Relaxed structures from a DFT study of interstitial H in amorphous InGaZnO4

They can include metastable forms and reference structures, such as a clean host or a free molecule. Learned potentials proposed many of the starting structures, and made any amorphous part.

A periodic cell (Ga24HIn24O96Zn24, charge +1), relaxed in HSE06:
169
Lattice="12.9318 0 0 0 12.9318 0 0 0 12.9318" pbc="T T T"
O 11.207 1.651 0.142
In 7.91 3.573 0.072
O 4.396 8.765 0.245
O 0.109 6.228 0.253
Zn 2.704 9.804 0.257
O 7.98 1.452 0.426
Zn 11.098 6.058 0.391
In 6.395 7.163 0.377
O 1.682 11.716 0.633
O 5.082 1.111 0.727
O 7.797 5.595 0.7
O 2.199 1.416 0.761
Ga 1.572 3.12 0.811
Ga 3.257 5.513 0.869
O 1.035 9.104 0.894
Ga 0.114 10.725 0.973
In 5.625 10.22 1.062
O 4.949 5.883 1.353
In 11.03 3.285 1.534
Ga 0.596 7.471 1.513
Ga 8.633 11.544 1.553
Zn 10.413 8.59 1.743
O 6.802 11.875 1.802
O 6.768 8.658 1.875
O 0.123 3.14 2.018
O 8.943 3.333 2.018
O 2.559 4.136 2.114
Zn 1.882 0.115 2.161
O 10.826 5.335 2.241
O 1.974 6.534 2.331
O 4.106 11.181 2.261
O 9.473 10.141 2.365
O 9.595 12.859 2.431
In 8.727 5.439 2.541
In 5.12 0.151 2.648
In 8.342 1.482 2.73
O 12.214 8.002 2.744
O 12.467 10.942 2.68
Zn 5.346 5.361 3.104
O 9.367 7.426 3.095
O 3.273 0.787 3.395
O 6.416 1.61 3.366
Ga 1.413 4.819 3.423
Zn 10.833 11.678 3.42
In 7.981 8.932 3.524
Ga 0.05 2.273 3.699
O 2.288 8.985 3.696
O 0.642 0.526 3.785
O 11.181 2.575 3.823
Zn 3.267 2.667 3.754
O 7.141 5 3.83
Ga 2.872 7.279 3.798
Zn 0.283 9.51 3.752
Ga 3.574 10.302 3.78
In 11.171 6.546 3.945
O 4.637 6.943 4.071
O 4.587 3.917 4.273
O 1.483 3.18 4.413
O 12.824 5.361 4.386
O 5.155 9.692 4.452
In 6.454 3.119 4.822
O 9.523 5.12 4.935
O 2.338 5.815 4.871
O 8.097 10.372 4.938
O 8.545 2.235 4.985
O 2.738 11.437 5.012
Ga 1.945 0.19 5.063
Ga 10.082 3.278 5.103
H 4.315 12.024 5.11
O 5.216 12.422 5.15
O 7.224 7.576 5.243
O 10.621 11.914 5.295
Ga 5.396 8.142 5.397
Ga 7.672 5.753 5.555
Zn 4.225 5.506 5.716
O 0.212 9.597 5.655
Zn 6.392 10.915 5.672
O 11.264 7.184 5.935
O 2.998 1.367 6.03
Ga 0.847 5.453 6.006
O 6.22 4.809 6.301
Ga 9.285 11.082 6.282
Zn 1.634 10.64 6.486
Zn 8.115 1.203 6.62
Zn 11.882 12.39 6.64
O 6.311 2.119 6.709
O 4.373 7.314 6.674
Ga 12.606 8.218 6.682
O 0.888 12.566 6.741
In 4.811 0.691 6.822
O 10.58 3.504 6.841
O 7.771 12.188 6.82
O 0.624 3.906 6.948
In 10.414 5.621 7.036
O 6.011 9.428 6.981
O 0.826 6.812 7.204
In 7.834 8.366 7.237
O 9.519 9.447 7.156
In 2.342 2.833 7.295
O 3.471 4.585 7.305
O 8.455 6.209 7.266
In 5.358 3.796 7.977
O 2.549 9.979 7.99
O 10.455 11.71 7.953
In 4.261 8.816 8.108
O 11.832 1.068 8.215
In 12.12 3.239 8.325
O 4.184 2.049 8.422
O 12.374 8.74 8.416
O 5.146 12.448 8.474
O 8.58 1.113 8.638
O 11.517 5.305 8.716
Zn 10.713 9.803 8.683
Zn 2.884 5.829 8.782
In 0.819 0.199 8.937
In 7.167 12.319 8.87
Ga 10.283 0.336 8.955
O 1.342 2.276 9.053
Zn 12.803 6.675 9.056
O 7.351 7.79 9.149
Zn 7.892 5.926 9.228
O 3.029 7.604 9.39
O 6.728 4.281 9.479
In 1.284 9.434 9.572
O 0.212 11.271 9.594
Ga 4.464 0.798 9.826
Zn 7.558 2.35 9.943
O 4.021 4.495 9.874
O 7.738 10.723 9.945
O 5.106 9.352 10.016
O 1.292 5.34 10.089
O 3.049 12.488 10.241
O 11.369 3.021 10.273
Ga 6.906 9.107 10.351
O 6.33 0.845 10.474
O 9.332 5.909 10.512
O 10.211 9.316 10.519
In 2.287 3.501 10.658
O 10.299 12.727 10.721
O 0.236 7.843 10.754
Zn 4.141 10.913 10.774
Ga 10.135 4.296 10.896
Ga 5.494 4.8 10.914
O 0.282 0.631 11.124
Zn 12.084 11.902 11.105
O 3.602 1.826 11.217
O 8.75 3.083 11.177
O 2.607 9.722 11.223
Zn 9.285 10.884 11.158
In 3.93 7.911 11.267
O 5.55 6.523 11.442
Zn 9.223 7.664 11.406
Ga 1.057 6.404 11.606
Ga 12.254 2.173 11.662
Zn 11.75 8.868 11.679
In 2.163 0.224 12.019
O 7.528 8.49 11.966
O 0.722 3.287 12.094
O 5.936 3.533 12.179
O 5.373 11.382 12.228
O 2.671 6.63 12.431
Zn 9.638 0.734 12.458
O 11.888 10.652 12.524
In 6.6 0.066 12.56
Ga 4.465 2.526 12.732
O 3.206 3.914 12.705
O 10.596 4.375 12.666
O 8.621 11.866 12.674
O 10.564 7.845 12.921

A periodic cell (Ga24HIn24O96Zn24, charge +1), relaxed in r2SCAN:
169
Lattice="12.9318 0 0 0 12.9318 0 0 0 12.9318" pbc="T T T"
O 10.592 7.858 0.017
O 11.167 1.628 0.128
In 7.782 3.515 0.141
O 4.649 8.594 0.12
Zn 2.761 8.944 0.18
O 0.185 6.24 0.344
In 6.432 7.137 0.345
Zn 11.144 6.078 0.393
O 7.961 1.406 0.469
O 2.386 1.62 0.7
O 7.833 5.575 0.675
O 5.032 1.006 0.777
Ga 1.5 3.231 0.765
Ga 3.304 5.536 0.811
O 1.717 11.943 0.814
O 1.14 9.127 1.048
In 5.695 10.165 1.034
Ga 0.271 10.786 1.052
O 4.997 5.838 1.322
In 11.027 3.29 1.496
Ga 0.566 7.493 1.639
Ga 8.619 11.564 1.599
H 3.22 11.365 1.681
Zn 10.445 8.621 1.768
O 6.844 8.633 1.867
O 6.77 11.82 1.899
O 0.092 2.942 1.951
O 8.961 3.352 2.002
O 2.451 4.29 1.991
Zn 1.77 0.453 2.175
O 10.864 5.344 2.233
O 4.002 11.108 2.233
O 2.022 6.683 2.433
O 9.516 10.172 2.393
In 8.746 5.453 2.538
O 9.609 12.861 2.477
O 12.524 10.966 2.738
In 5.218 0.217 2.822
In 8.411 1.518 2.816
O 12.196 8.061 2.824
Zn 5.349 5.384 3.099
O 9.397 7.434 3.098
O 6.441 1.87 3.206
O 3.26 0.791 3.374
Ga 1.521 4.959 3.447
Zn 10.864 11.668 3.446
In 8.019 8.95 3.538
Ga 0.037 2.387 3.743
O 0.609 0.626 3.839
O 7.146 5.042 3.839
Zn 0.321 9.568 3.845
O 11.169 2.653 3.861
Ga 2.918 7.391 3.911
O 2.325 9.091 3.874
Zn 3.303 2.607 3.979
In 11.166 6.543 3.99
O 4.692 6.999 4.026
Ga 3.609 10.433 3.986
O 4.558 3.974 4.284
O 5.251 9.743 4.316
O 1.516 3.287 4.36
O 12.872 5.415 4.38
In 6.451 3.165 4.835
O 2.385 5.883 4.936
O 5.425 12.536 4.902
O 8.551 2.246 5.011
O 9.528 5.147 4.958
O 8.169 10.351 4.992
Ga 1.929 0.214 5.074
O 2.659 11.474 5.126
Ga 10.076 3.315 5.159
O 7.257 7.601 5.241
Ga 5.446 8.214 5.343
O 10.655 11.951 5.321
Zn 6.443 11.042 5.541
Ga 7.684 5.777 5.572
Zn 4.273 5.553 5.738
O 0.157 9.629 5.743
O 3.022 1.47 5.908
Ga 0.864 5.46 6.028
O 11.279 7.163 5.997
O 6.214 4.84 6.323
Ga 9.342 11.092 6.333
In 4.811 0.563 6.623
Zn 8.101 1.215 6.64
O 4.343 7.415 6.583
Zn 1.565 10.682 6.566
O 6.281 2.104 6.696
Ga 12.61 8.207 6.742
Zn 11.885 12.479 6.668
O 7.819 12.204 6.828
O 0.901 12.644 6.793
O 10.545 3.521 6.908
O 0.605 3.881 6.918
O 6.021 9.516 6.894
In 10.401 5.641 7.138
In 7.844 8.421 7.22
O 9.58 9.44 7.202
In 2.339 2.812 7.312
O 3.463 4.584 7.273
O 8.435 6.225 7.298
O 0.85 6.797 7.262
In 5.345 3.722 7.969
In 4.278 8.918 8.034
O 2.53 10.04 8.045
O 10.468 11.714 7.99
O 11.83 1.05 8.226
O 4.123 1.974 8.352
In 12.124 3.223 8.35
O 5.116 12.421 8.381
O 12.384 8.708 8.488
O 8.58 1.132 8.664
Zn 2.879 5.824 8.7
Zn 10.753 9.834 8.737
O 11.539 5.291 8.806
In 7.137 12.318 8.848
In 0.827 0.18 8.989
Ga 10.274 0.346 8.992
O 1.295 2.299 9.071
Zn 12.816 6.672 9.12
O 7.277 7.796 9.109
Zn 7.808 5.931 9.257
O 3.087 7.592 9.282
O 6.739 4.195 9.485
In 1.288 9.423 9.624
O 0.182 11.248 9.651
Ga 4.433 0.747 9.757
O 4.031 4.461 9.814
O 7.783 10.73 9.919
Zn 7.578 2.328 9.97
O 5.136 9.396 9.976
O 1.339 5.398 10.128
O 11.265 2.939 10.247
O 3.028 12.424 10.248
Ga 6.944 9.134 10.326
O 6.304 0.8 10.444
O 9.289 5.911 10.511
In 2.288 3.5 10.632
O 10.241 9.338 10.573
O 0.24 7.854 10.832
O 10.292 12.716 10.762
Ga 10.102 4.294 10.908
Ga 5.479 4.638 10.926
Zn 4.094 10.859 10.866
In 4.122 7.784 11.059
O 0.285 0.638 11.163
O 3.588 1.792 11.185
Zn 9.279 10.888 11.19
Zn 12.076 11.911 11.176
O 8.718 3.086 11.263
O 2.654 9.581 11.265
O 5.652 6.384 11.382
Zn 9.26 7.656 11.415
Ga 12.207 2.186 11.656
Ga 1.081 6.425 11.661
Zn 11.778 8.912 11.739
O 7.557 8.488 11.935
In 2.185 0.241 12.046
O 0.678 3.324 12.044
O 5.845 3.39 12.227
O 5.373 11.337 12.249
Zn 9.588 0.741 12.457
O 2.712 6.805 12.472
In 6.555 0.073 12.565
O 3.216 4.004 12.597
O 10.798 4.395 12.595
O 12.033 10.656 12.602
O 8.578 11.837 12.706
Ga 4.296 2.43 12.832

A periodic cell (Ga24HIn24O96Zn24, charge +1), relaxed in HSE06:
169
Lattice="12.9318 0 0 0 12.9318 0 0 0 12.9318" pbc="T T T"
O 10.587 7.856 0.011
O 11.158 1.646 0.106
In 7.769 3.5 0.146
O 4.66 8.592 0.115
Zn 2.763 8.929 0.171
O 0.186 6.301 0.329
In 6.431 7.129 0.342
Zn 11.164 6.083 0.407
O 7.952 1.401 0.466
O 2.399 1.63 0.687
O 7.814 5.554 0.686
O 5.043 1.004 0.776
Ga 1.491 3.223 0.766
Ga 3.332 5.513 0.767
O 1.724 11.961 0.806
O 1.169 9.146 1.084
In 5.69 10.152 1.061
Ga 0.291 10.797 1.053
O 4.995 5.847 1.327
In 11.024 3.293 1.484
Ga 8.599 11.567 1.609
Ga 0.566 7.519 1.65
H 3.223 11.353 1.687
Zn 10.433 8.62 1.764
O 0.074 2.904 1.927
O 2.39 4.354 1.941
O 6.839 8.623 1.872
O 6.759 11.809 1.919
O 8.968 3.344 1.991
Zn 1.813 0.458 2.178
O 10.857 5.34 2.239
O 3.99 11.087 2.242
O 9.495 10.169 2.386
In 8.746 5.445 2.529
O 1.969 6.713 2.506
O 9.591 12.864 2.477
O 12.52 10.973 2.726
In 5.234 0.225 2.83
In 8.423 1.528 2.822
O 12.176 8.07 2.818
Zn 5.345 5.401 3.108
O 9.387 7.422 3.092
O 6.465 1.856 3.22
O 3.295 0.805 3.369
Ga 1.51 4.993 3.445
Zn 10.851 11.665 3.432
In 8.021 8.934 3.533
Ga 0.036 2.388 3.723
O 0.632 0.642 3.843
O 7.152 5.041 3.829
Zn 0.31 9.578 3.846
O 11.174 2.657 3.861
O 2.318 9.1 3.928
Zn 3.291 2.608 4.009
In 11.162 6.549 3.983
O 4.673 7.002 4.038
Ga 2.9 7.399 3.958
Ga 3.595 10.443 4.003
O 1.505 3.308 4.316
O 4.567 3.968 4.278
O 5.226 9.742 4.339
O 12.862 5.428 4.396
In 6.456 3.172 4.821
O 9.527 5.15 4.949
O 5.423 12.538 4.909
O 8.56 2.253 5.011
O 2.382 5.872 4.957
O 8.151 10.333 4.979
Ga 1.896 0.215 5.113
O 2.657 11.495 5.141
Ga 10.08 3.324 5.15
O 7.249 7.594 5.241
Ga 5.441 8.21 5.348
O 10.631 11.93 5.309
Zn 6.429 11.027 5.539
Ga 7.69 5.774 5.562
Zn 4.276 5.547 5.742
O 0.138 9.649 5.745
O 3 1.47 5.925
Ga 0.86 5.455 6.034
O 11.252 7.194 5.977
O 6.234 4.823 6.314
Ga 9.319 11.078 6.314
In 4.803 0.568 6.612
Zn 8.083 1.204 6.626
O 4.343 7.411 6.583
Zn 1.569 10.672 6.571
O 6.27 2.101 6.666
Ga 12.59 8.222 6.732
Zn 11.863 12.443 6.656
O 7.82 12.195 6.828
O 0.87 12.643 6.799
O 10.563 3.551 6.887
O 0.636 3.879 6.933
O 6.016 9.493 6.903
In 10.407 5.662 7.112
O 0.823 6.816 7.232
In 7.83 8.405 7.216
O 9.54 9.448 7.209
In 2.361 2.815 7.342
O 3.5 4.563 7.282
O 8.444 6.223 7.285
In 5.368 3.7 7.952
In 4.278 8.895 8.041
O 2.528 9.998 8.041
O 10.477 11.714 7.985
O 11.796 1.082 8.232
In 12.113 3.256 8.336
O 4.141 1.966 8.351
O 5.128 12.438 8.36
O 12.389 8.74 8.475
O 8.564 1.113 8.667
Zn 2.931 5.793 8.734
Zn 10.732 9.82 8.729
O 11.563 5.321 8.751
In 7.129 12.307 8.839
In 0.748 0.226 8.972
Ga 10.257 0.334 8.986
O 1.301 2.295 9.072
Zn 12.847 6.686 9.097
O 7.298 7.791 9.107
Zn 7.824 5.921 9.245
O 3.143 7.559 9.286
O 6.73 4.183 9.475
In 1.288 9.459 9.628
O 0.219 11.288 9.659
Ga 4.44 0.735 9.762
O 4.03 4.428 9.821
O 7.766 10.733 9.922
Zn 7.574 2.313 9.986
O 5.148 9.379 9.974
O 1.354 5.402 10.141
O 11.284 2.986 10.245
Ga 6.951 9.123 10.321
O 3.103 12.401 10.317
O 6.302 0.78 10.454
O 9.304 5.901 10.499
In 2.287 3.498 10.645
O 10.235 9.345 10.574
O 0.256 7.873 10.808
O 10.295 12.71 10.755
Ga 10.092 4.291 10.932
Ga 5.477 4.622 10.921
Zn 4.129 10.831 10.909
In 4.139 7.782 11.064
O 0.288 0.659 11.162
O 3.578 1.797 11.174
Zn 9.263 10.898 11.185
Zn 12.085 11.925 11.182
O 8.71 3.091 11.273
O 2.665 9.553 11.254
O 5.635 6.361 11.396
Zn 9.263 7.65 11.409
Ga 12.207 2.207 11.649
Ga 1.092 6.453 11.652
Zn 11.772 8.911 11.735
O 7.551 8.457 11.923
In 2.183 0.251 12.037
O 0.686 3.329 12.046
O 5.851 3.377 12.219
O 5.417 11.309 12.282
Zn 9.588 0.73 12.471
O 2.718 6.804 12.476
In 6.553 0.063 12.575
O 3.244 3.99 12.586
O 10.808 4.403 12.604
O 12.077 10.651 12.589
O 8.58 11.84 12.719
Ga 4.3 2.41 12.816

A periodic cell (Ga24HIn24O96Zn24, charge -1), relaxed in r2SCAN:
169
Lattice="12.9318 0 0 0 12.9318 0 0 0 12.9318" pbc="T T T"
O 11.181 1.586 0.088
Ga 4.447 2.476 0.139
O 10.557 7.897 0.054
Zn 2.699 9.675 0.243
O 4.417 8.731 0.282
Zn 11.029 6.084 0.351
O 0.066 6.202 0.353
In 6.368 7.172 0.393
O 1.813 11.622 0.476
O 2.332 1.403 0.719
O 7.83 5.632 0.653
O 5.131 0.824 0.79
Ga 1.468 3.022 0.812
Ga 3.28 5.432 0.756
O 1.019 9.102 0.953
Ga 0.199 10.781 1.046
In 5.62 10.217 1.113
In 11.031 3.295 1.355
O 4.911 5.891 1.36
Ga 0.54 7.479 1.592
Ga 8.676 11.55 1.64
H 4.425 2.97 1.776
O 8.938 3.221 1.815
Zn 10.458 8.605 1.819
Zn 2.76 12.743 1.79
O 2.286 4.291 1.948
O 6.811 8.651 1.894
O 6.87 11.762 1.933
O 0.008 2.795 1.971
O 10.826 5.292 2.204
O 4.106 11.292 2.302
O 9.679 12.895 2.444
In 8.724 5.38 2.503
O 1.878 6.645 2.52
O 9.584 10.183 2.467
O 12.187 8.039 2.846
O 12.615 11.028 2.772
In 5.412 0.17 2.887
Zn 5.336 5.368 3.097
O 9.373 7.399 3.092
In 8.775 1.613 3.183
O 3.224 0.838 3.35
O 6.71 1.745 3.306
Zn 3.341 2.808 3.27
Ga 1.417 4.947 3.465
Zn 10.895 11.627 3.461
In 8.004 8.934 3.562
Ga 12.915 2.329 3.786
O 7.147 5 3.806
O 2.398 9.105 3.762
Zn 0.412 9.558 3.816
O 11.047 2.609 3.877
Ga 2.886 7.377 3.888
Ga 3.668 10.483 3.93
In 11.135 6.518 4.003
O 4.645 6.954 4.077
O 1.555 3.217 4.226
O 4.53 3.968 4.267
O 12.766 5.281 4.444
O 5.26 9.705 4.367
O 0.301 0.701 4.562
Ga 2.095 0.341 4.846
In 6.395 3.14 4.828
O 9.514 5.17 4.933
O 5.405 12.482 4.931
O 2.307 5.88 4.959
O 8.206 10.342 5.015
O 2.56 11.497 4.969
O 8.623 2.329 5.202
Ga 10.145 3.418 5.249
O 7.239 7.579 5.233
O 10.684 11.996 5.322
Ga 5.421 8.173 5.38
Ga 7.692 5.761 5.562
Zn 6.464 11.004 5.576
Zn 4.211 5.499 5.731
O 0.266 9.502 5.714
O 3.058 1.397 5.992
O 11.291 7.103 6.034
Ga 0.833 5.376 6.058
Zn 12.164 12.803 6.225
O 6.231 4.805 6.272
Ga 9.417 11.089 6.378
Zn 1.621 10.701 6.517
In 4.82 0.549 6.647
O 4.381 7.331 6.647
O 6.281 2.096 6.698
Ga 12.643 8.148 6.747
Zn 8.091 1.24 6.755
O 7.823 12.204 6.802
O 0.619 3.777 6.91
O 6.013 9.485 6.926
O 10.64 3.648 6.965
O 0.992 12.5 6.968
O 9.634 9.352 7.138
In 7.849 8.424 7.224
In 2.381 2.755 7.341
O 3.456 4.571 7.311
In 10.397 5.717 7.303
O 8.426 6.242 7.297
O 0.777 6.669 7.333
In 5.374 3.757 7.978
O 2.53 9.92 7.983
O 10.334 11.593 8.038
O 11.829 0.996 8.082
In 4.278 8.816 8.095
O 4.179 2.017 8.401
In 12.184 3.121 8.375
O 5.096 12.376 8.365
O 12.358 8.604 8.493
O 8.626 1.053 8.717
Zn 10.765 9.784 8.726
Zn 2.85 5.782 8.8
In 7.126 12.262 8.806
Ga 10.331 0.252 8.91
In 0.845 0.041 8.966
O 11.452 5.187 9.028
O 1.305 2.242 9.105
O 7.277 7.878 9.128
Zn 12.788 6.61 9.194
Zn 7.797 6.016 9.344
O 6.523 4.594 9.434
O 2.999 7.57 9.378
In 1.288 9.328 9.578
O 0.161 11.113 9.684
Ga 4.456 0.774 9.767
O 3.91 4.466 9.905
O 5.068 9.361 10.011
O 7.719 10.745 9.998
O 2.995 12.452 10.119
O 11.243 2.843 10.223
O 1.224 5.322 10.172
Zn 7.846 2.001 10.314
O 6.298 0.707 10.366
O 9.409 6.192 10.409
Ga 6.867 9.148 10.381
Ga 10.246 4.501 10.641
O 10.267 9.369 10.587
In 2.288 3.42 10.701
O 10.353 12.657 10.704
O 8.596 3.643 10.8
Zn 4.087 10.907 10.764
Ga 5.405 4.74 10.941
O 0.212 7.83 10.872
O 0.26 0.547 11.091
O 2.612 9.662 11.223
Zn 9.284 10.909 11.155
Zn 12.084 11.797 11.163
O 3.694 1.73 11.296
In 3.927 7.877 11.255
Zn 9.224 7.788 11.444
O 5.492 6.485 11.496
Ga 12.197 2.082 11.584
Ga 1.017 6.367 11.7
Zn 11.782 8.913 11.777
In 2.183 0.257 11.922
O 7.491 8.525 11.991
O 0.649 3.186 12.089
O 5.876 3.49 12.228
O 5.393 11.258 12.191
Zn 9.703 0.582 12.436
O 8.018 1.525 12.392
O 10.633 4.426 12.482
O 2.628 6.689 12.498
In 6.581 12.922 12.458
O 3.151 3.887 12.629
O 11.87 10.682 12.684
In 7.938 3.652 12.795
O 8.637 11.82 12.75

A periodic cell (Ga24HIn24O96Zn24, charge -1), relaxed in HSE06:
169
Lattice="12.9318 0 0 0 12.9318 0 0 0 12.9318" pbc="T T T"
O 10.555 7.896 0.046
O 11.135 1.612 0.055
Ga 4.361 2.446 0.129
Zn 2.726 9.662 0.222
O 0.102 6.274 0.347
O 4.455 8.718 0.262
Zn 11.083 6.103 0.377
In 6.364 7.161 0.388
O 1.851 11.657 0.447
O 2.341 1.447 0.673
Ga 3.286 5.434 0.738
O 7.79 5.593 0.689
O 5.024 0.769 0.814
Ga 1.441 3.043 0.797
O 1.085 9.144 1.03
In 5.629 10.193 1.142
Ga 0.256 10.816 1.051
In 11.015 3.305 1.333
O 4.904 5.899 1.362
Ga 0.574 7.513 1.611
Ga 8.671 11.553 1.64
H 4.415 2.991 1.748
Zn 2.936 12.788 1.678
O 8.941 3.22 1.827
Zn 10.459 8.608 1.814
O 12.911 2.775 1.942
O 2.25 4.32 1.917
O 6.822 8.64 1.903
O 6.865 11.774 1.921
O 10.819 5.291 2.209
O 4.131 11.262 2.323
O 9.66 12.899 2.45
In 8.731 5.387 2.509
O 9.57 10.182 2.46
O 1.878 6.659 2.555
O 12.185 8.042 2.838
O 12.615 11.039 2.76
In 5.442 0.152 2.93
Zn 5.344 5.379 3.098
O 9.379 7.398 3.095
In 8.782 1.617 3.188
Zn 3.345 2.818 3.249
O 3.269 0.842 3.327
O 6.721 1.743 3.304
Zn 10.887 11.623 3.442
Ga 1.42 4.956 3.463
In 8.018 8.925 3.567
Ga 12.91 2.318 3.755
O 7.157 4.997 3.806
O 2.399 9.095 3.818
Zn 0.412 9.574 3.815
O 11.051 2.603 3.885
Ga 2.89 7.371 3.92
Ga 3.659 10.475 3.946
In 11.143 6.524 3.996
O 4.648 6.951 4.091
O 1.545 3.213 4.179
O 4.546 3.962 4.254
O 12.775 5.3 4.444
O 5.245 9.702 4.399
O 0.326 0.7 4.535
Ga 2.124 0.354 4.787
In 6.399 3.145 4.816
O 9.516 5.17 4.92
O 2.316 5.86 4.966
O 8.2 10.335 5.008
O 2.576 11.516 4.98
O 5.43 12.49 4.956
O 8.63 2.322 5.198
Ga 10.143 3.422 5.241
O 7.244 7.574 5.238
O 10.668 11.984 5.307
Ga 5.428 8.167 5.391
Ga 7.699 5.757 5.559
Zn 6.462 10.985 5.597
Zn 4.221 5.49 5.734
O 0.252 9.528 5.711
O 3.034 1.377 6.004
O 11.284 7.125 6.016
Ga 0.834 5.383 6.056
Zn 12.166 12.777 6.172
O 6.247 4.791 6.271
Ga 9.409 11.089 6.377
Zn 1.62 10.718 6.525
In 4.806 0.558 6.646
O 6.267 2.097 6.672
O 4.388 7.327 6.651
Ga 12.637 8.169 6.736
Zn 8.066 1.23 6.751
O 7.83 12.195 6.822
O 10.649 3.671 6.944
O 0.64 3.791 6.917
O 6.018 9.46 6.942
O 0.939 12.488 6.993
In 7.848 8.408 7.228
O 9.605 9.364 7.151
In 2.385 2.749 7.347
O 3.481 4.546 7.311
In 10.409 5.733 7.282
O 8.438 6.234 7.288
O 0.771 6.695 7.302
In 5.383 3.737 7.968
O 2.527 9.895 7.978
O 10.346 11.605 8.027
O 11.788 1.038 8.108
In 4.272 8.804 8.096
O 5.113 12.395 8.347
O 4.185 2.008 8.395
In 12.17 3.167 8.362
O 12.374 8.639 8.478
O 8.589 1.05 8.737
Zn 10.759 9.787 8.721
Zn 2.883 5.769 8.804
In 7.115 12.257 8.817
In 0.724 0.091 8.947
Ga 10.297 0.255 8.909
O 11.474 5.229 8.978
O 1.295 2.251 9.094
O 7.294 7.856 9.125
Zn 12.813 6.629 9.174
Zn 7.781 5.988 9.325
O 6.54 4.519 9.447
O 3.044 7.551 9.374
In 1.289 9.371 9.581
O 0.183 11.151 9.717
Ga 4.448 0.767 9.77
O 3.913 4.443 9.898
O 5.083 9.341 10.005
O 7.709 10.729 9.981
O 11.233 2.894 10.206
O 1.242 5.345 10.177
O 3.059 12.427 10.173
O 6.275 0.682 10.398
Zn 7.797 1.995 10.353
O 9.387 6.138 10.409
Ga 6.875 9.125 10.373
O 10.262 9.367 10.585
In 2.272 3.435 10.694
Ga 10.212 4.48 10.699
O 10.33 12.658 10.701
Zn 4.117 10.883 10.796
O 8.595 3.581 10.937
Ga 5.397 4.703 10.941
O 0.229 7.861 10.853
O 0.231 0.582 11.082
Zn 9.261 10.903 11.15
In 3.953 7.859 11.241
O 2.631 9.63 11.213
Zn 12.067 11.821 11.181
O 3.655 1.75 11.273
Zn 9.236 7.761 11.428
O 5.492 6.444 11.498
Ga 12.168 2.123 11.574
Ga 1.04 6.411 11.688
Zn 11.778 8.922 11.775
In 2.148 0.275 11.885
O 7.493 8.479 11.973
O 0.641 3.191 12.071
O 5.825 3.449 12.238
O 5.424 11.219 12.227
Zn 9.66 0.582 12.434
O 7.948 1.486 12.483
O 10.751 4.451 12.48
O 2.645 6.709 12.496
In 6.532 12.905 12.505
O 3.131 3.909 12.609
O 11.936 10.678 12.686
O 8.642 11.802 12.757
In 7.836 3.602 12.875
